Relaxed structures from a DFT study of C on O's site next to Ge on In's site in In2O3 (Ia-3)

They can include metastable forms, forms that only their symmetry keeps from distorting, and reference structures, such as a clean host or a free molecule. Many lattices were held, and may come from another functional. Learned potentials proposed many of the starting structures, and made any amorphous part.

A supercell with the defect (1 C, 1 Ge, 31 In and 47 O atoms, charge +3), relaxed in r2SCAN:
80
Lattice="0 10.157 0 0 0 -10.157 -10.157 0 0" pbc="T T T"
In -0.055 0.098 -10.08
In -10.143 4.962 -10.054
In -5.053 5.064 -10.137
In -2.555 7.288 -10.118
O -6.513 1.327 -9.215
O -3.63 3.749 -9.188
O -1.417 8.83 -9.207
O -8.73 6.381 -9.118
O -6.088 8.713 -8.852
O -8.839 9.156 -8.877
O -3.761 0.968 -8.758
O -1.007 1.479 -8.796
O -9.147 3.589 -8.782
O -4.111 6.508 -8.807
O -6.406 4.102 -8.729
O -1.344 6.051 -8.734
In -5.071 2.553 -7.97
In -0.005 7.602 -7.952
In -7.277 -0.001 -7.677
In -2.212 0.06 -7.629
In -7.924 5.064 -7.595
In -2.881 5.07 -7.616
In -5.16 7.594 -7.321
In -0.008 2.568 -7.239
O -8.793 0.982 -6.584
O -3.831 9.249 -6.628
O -6.055 1.447 -6.457
O -6.446 6.069 -6.471
O -4.096 3.657 -6.409
O -1.314 4.169 -6.448
O -0.997 8.766 -6.414
O -9.206 6.549 -6.311
O -3.672 6.405 -6.059
O -6.528 8.849 -6.068
O -1.39 1.34 -6.002
O -8.711 3.764 -6.029
In -2.738 8.061 -5.295
In -10.031 0 -5.169
In -5.096 0.06 -5.127
In -7.574 2.233 -5.126
In -2.521 2.918 -5.075
In -5.09 5.085 -5.083
In -10.069 5.081 -5.046
In -7.613 7.345 -5.034
O -3.614 1.353 -4.116
O -6.498 3.769 -4.108
O -1.446 6.852 -4.011
O -8.706 8.877 -4.027
O -9.189 1.469 -3.802
O -4.099 8.779 -3.769
O -6.369 1.035 -3.688
O -0.943 3.813 -3.702
O -6.077 6.517 -3.731
O -1.331 9.018 -3.659
O -3.702 4.151 -3.646
O -8.883 6.104 -3.442
C -0.882 7.845 -3.409
In -5.05 2.583 -2.896
In -7.879 0.083 -2.629
In -2.994 0.04 -2.506
In -7.229 5.035 -2.499
In -2.196 4.986 -2.403
In -10.145 2.516 -2.223
Ge -9.572 7.345 -2.202
In -5.079 7.61 -2.213
O -1.344 0.887 -1.485
O -8.788 4.03 -1.4
O -3.657 6.078 -1.406
O -6.526 9.152 -1.441
O -4.149 1.434 -1.336
O -6.012 3.639 -1.328
O -0.797 6.366 -1.327
O -8.754 1.203 -1.015
O -6.435 6.385 -0.962
O -3.699 8.807 -0.983
O -1.391 3.642 -0.939
In -2.588 2.178 -0.001
In -7.593 2.848 -0.006
In -7.595 7.867 -0.001
In -5.121 10.146 -0.008

A supercell with the defect (1 C, 1 Ge, 31 In and 47 O atoms, charge +3), relaxed in HSE06:
80
Lattice="0 10.157 0 0 0 -10.157 -10.157 0 0" pbc="T T T"
In -2.594 2.179 -10.154
In -0.062 0.104 -10.074
In -10.141 4.961 -10.053
In -5.052 5.062 -10.132
In -2.566 7.294 -10.109
O -6.518 1.325 -9.209
O -3.63 3.751 -9.176
O -1.423 8.831 -9.204
O -8.729 6.379 -9.115
O -6.098 8.711 -8.854
O -8.847 9.151 -8.886
O -3.766 0.976 -8.758
O -1.016 1.479 -8.795
O -9.147 3.591 -8.783
O -4.11 6.506 -8.802
O -6.405 4.094 -8.728
O -1.345 6.058 -8.737
In -5.07 2.556 -7.962
In -0.007 7.603 -7.952
In -7.282 -0.001 -7.679
In -2.216 0.063 -7.628
In -7.918 5.066 -7.597
In -2.879 5.073 -7.61
In -5.161 7.598 -7.322
In -0.008 2.569 -7.242
O -8.792 0.99 -6.588
O -3.828 9.252 -6.619
O -6.059 1.451 -6.454
O -6.444 6.073 -6.47
O -4.088 3.665 -6.404
O -1.311 4.166 -6.443
O -1.004 8.776 -6.417
O -9.203 6.55 -6.311
O -3.679 6.414 -6.064
O -6.523 8.852 -6.081
O -1.385 1.347 -6.008
O -8.704 3.764 -6.04
In -2.74 8.065 -5.294
In -10.025 0.007 -5.179
In -5.097 0.064 -5.128
In -7.572 2.237 -5.125
In -2.521 2.919 -5.071
In -10.059 5.07 -5.053
In -5.089 5.088 -5.079
In -7.609 7.352 -5.042
O -3.613 1.356 -4.107
O -6.493 3.771 -4.1
O -8.692 8.892 -4.052
O -1.445 6.854 -4.025
O -9.182 1.475 -3.804
O -4.092 8.789 -3.766
O -6.37 1.037 -3.692
O -0.946 3.815 -3.701
O -6.083 6.522 -3.732
O -1.322 9.003 -3.654
O -3.705 4.145 -3.639
O -8.88 6.09 -3.447
C -0.879 7.833 -3.421
In -5.052 2.58 -2.894
In -7.88 0.08 -2.638
In -2.999 0.043 -2.498
In -7.224 5.033 -2.495
In -2.2 4.97 -2.392
In -10.142 2.513 -2.221
Ge -9.578 7.311 -2.21
In -5.08 7.611 -2.214
O -1.347 0.884 -1.483
O -8.784 4.022 -1.393
O -3.646 6.083 -1.396
O -6.537 9.148 -1.443
O -4.15 1.433 -1.331
O -6.013 3.638 -1.325
O -0.791 6.348 -1.335
O -8.763 1.194 -1.022
O -6.425 6.383 -0.967
O -3.715 8.808 -0.984
O -1.387 3.631 -0.938
In -7.593 2.847 -0.003
In -7.597 7.862 -0.006
In -5.13 10.147 -0.006

A supercell with the defect (1 C, 1 Ge, 31 In and 47 O atoms, charge +3), relaxed in PBEsol:
80
Lattice="0 10.157 0 0 0 -10.157 -10.157 0 0" pbc="T T T"
In -0.057 0.096 -10.08
In -10.139 4.969 -10.057
In -5.051 5.065 -10.136
In -2.55 7.286 -10.121
O -6.511 1.328 -9.211
O -3.63 3.748 -9.183
O -1.417 8.83 -9.202
O -8.733 6.386 -9.12
O -6.096 8.712 -8.852
O -8.841 9.156 -8.876
O -3.761 0.971 -8.761
O -1.007 1.48 -8.796
O -9.144 3.595 -8.781
O -4.108 6.507 -8.809
O -6.407 4.101 -8.731
O -1.343 6.053 -8.736
In -5.069 2.555 -7.969
In -0.007 7.604 -7.951
In -7.279 0 -7.677
In -2.21 0.063 -7.628
In -7.926 5.067 -7.596
In -2.881 5.072 -7.615
In -5.164 7.593 -7.322
In -0.008 2.57 -7.238
O -8.792 0.985 -6.578
O -3.839 9.255 -6.631
O -6.058 1.446 -6.458
O -6.449 6.069 -6.466
O -4.091 3.661 -6.408
O -1.313 4.172 -6.443
O -1.002 8.773 -6.413
O -9.205 6.549 -6.314
O -3.685 6.411 -6.069
O -6.532 8.849 -6.069
O -1.385 1.343 -6.001
O -8.71 3.762 -6.032
In -2.746 8.064 -5.299
In -10.029 10.155 -5.169
In -5.097 0.061 -5.127
In -7.573 2.232 -5.125
In -2.518 2.922 -5.071
In -5.089 5.084 -5.081
In -10.065 5.078 -5.046
In -7.611 7.34 -5.036
O -3.615 1.356 -4.113
O -6.493 3.766 -4.105
O -1.446 6.841 -4.028
O -8.719 8.858 -4.004
O -9.184 1.46 -3.798
O -4.101 8.785 -3.767
O -6.37 1.035 -3.691
O -0.941 3.808 -3.699
O -6.077 6.514 -3.731
O -1.339 9.011 -3.661
O -3.699 4.153 -3.646
O -8.874 6.096 -3.454
C -0.886 7.834 -3.419
In -5.048 2.584 -2.898
In -7.877 0.083 -2.627
In -2.999 0.041 -2.503
In -7.225 5.035 -2.498
In -2.191 4.983 -2.397
In -10.142 2.513 -2.218
Ge -9.561 7.358 -2.225
In -5.079 7.61 -2.213
O -1.344 0.885 -1.485
O -8.787 4.03 -1.397
O -3.657 6.081 -1.404
O -6.528 9.15 -1.439
O -4.152 1.434 -1.334
O -6.01 3.64 -1.327
O -0.799 6.373 -1.329
O -8.756 1.204 -1.014
O -6.433 6.388 -0.965
O -3.703 8.806 -0.983
O -1.384 3.641 -0.936
In -2.588 2.177 -0.002
In -7.592 2.85 -0.004
In -7.601 7.87 -0.006
In -5.121 10.145 -0.006

A supercell with the defect (1 C, 1 Ge, 31 In and 47 O atoms, charge +3), relaxed in RPBE:
80
Lattice="0 10.157 0 0 0 -10.157 -10.157 0 0" pbc="T T T"
In -0.054 0.083 -10.098
In -10.14 4.966 -10.054
In -5.049 5.066 -10.14
In -2.538 7.283 -10.128
O -6.516 1.32 -9.22
O -3.615 3.751 -9.193
O -1.423 8.835 -9.206
O -8.722 6.381 -9.125
O -6.096 8.698 -8.862
O -8.845 9.158 -8.87
O -3.761 0.963 -8.756
O -0.997 1.487 -8.808
O -9.143 3.579 -8.783
O -4.106 6.516 -8.816
O -6.399 4.106 -8.723
O -1.335 6.047 -8.719
In -5.066 2.551 -7.976
In -0.003 7.604 -7.952
In -7.281 10.153 -7.682
In -2.205 0.062 -7.63
In -7.926 5.063 -7.595
In -2.881 5.067 -7.618
In -5.166 7.588 -7.325
In -0.012 2.569 -7.234
O -8.801 0.975 -6.588
O -3.845 9.251 -6.649
O -6.057 1.453 -6.459
O -6.445 6.064 -6.473
O -4.095 3.643 -6.405
O -1.307 4.181 -6.449
O -0.997 8.756 -6.405
O -9.208 6.569 -6.305
O -3.665 6.394 -6.059
O -6.55 8.855 -6.063
O -1.396 1.333 -5.994
O -8.707 3.772 -6.021
In -2.744 8.062 -5.301
In -10.031 10.146 -5.163
In -5.097 0.059 -5.132
In -7.577 2.228 -5.127
In -2.514 2.924 -5.07
In -5.088 5.079 -5.084
In -10.07 5.095 -5.041
In -7.611 7.339 -5.028
O -3.604 1.349 -4.125
O -6.507 3.769 -4.111
O -1.464 6.843 -3.991
O -8.725 8.849 -3.982
O -9.192 1.467 -3.806
O -4.11 8.772 -3.777
O -6.365 1.03 -3.681
O -0.936 3.806 -3.705
O -6.071 6.519 -3.737
O -3.7 4.163 -3.639
O -1.341 9.025 -3.648
O -8.886 6.109 -3.432
C -0.895 7.845 -3.39
In -5.044 2.586 -2.903
In -7.88 0.086 -2.619
In -2.999 0.039 -2.511
In -7.229 5.035 -2.5
In -2.181 5.003 -2.407
In -10.144 2.516 -2.222
Ge -9.551 7.398 -2.207
In -5.075 7.608 -2.214
O -1.328 0.876 -1.511
O -6.515 9.152 -1.453
O -8.794 4.035 -1.408
O -3.665 6.078 -1.418
O -4.153 1.441 -1.334
O -6.006 3.629 -1.324
O -0.799 6.408 -1.304
O -8.741 1.203 -1.006
O -6.447 6.383 -0.963
O -3.682 8.809 -0.982
O -1.392 3.651 -0.938
In -2.582 2.171 -0.009
In -7.591 2.85 -0.008
In -7.615 7.877 -0.023
In -5.117 10.138 -0.008
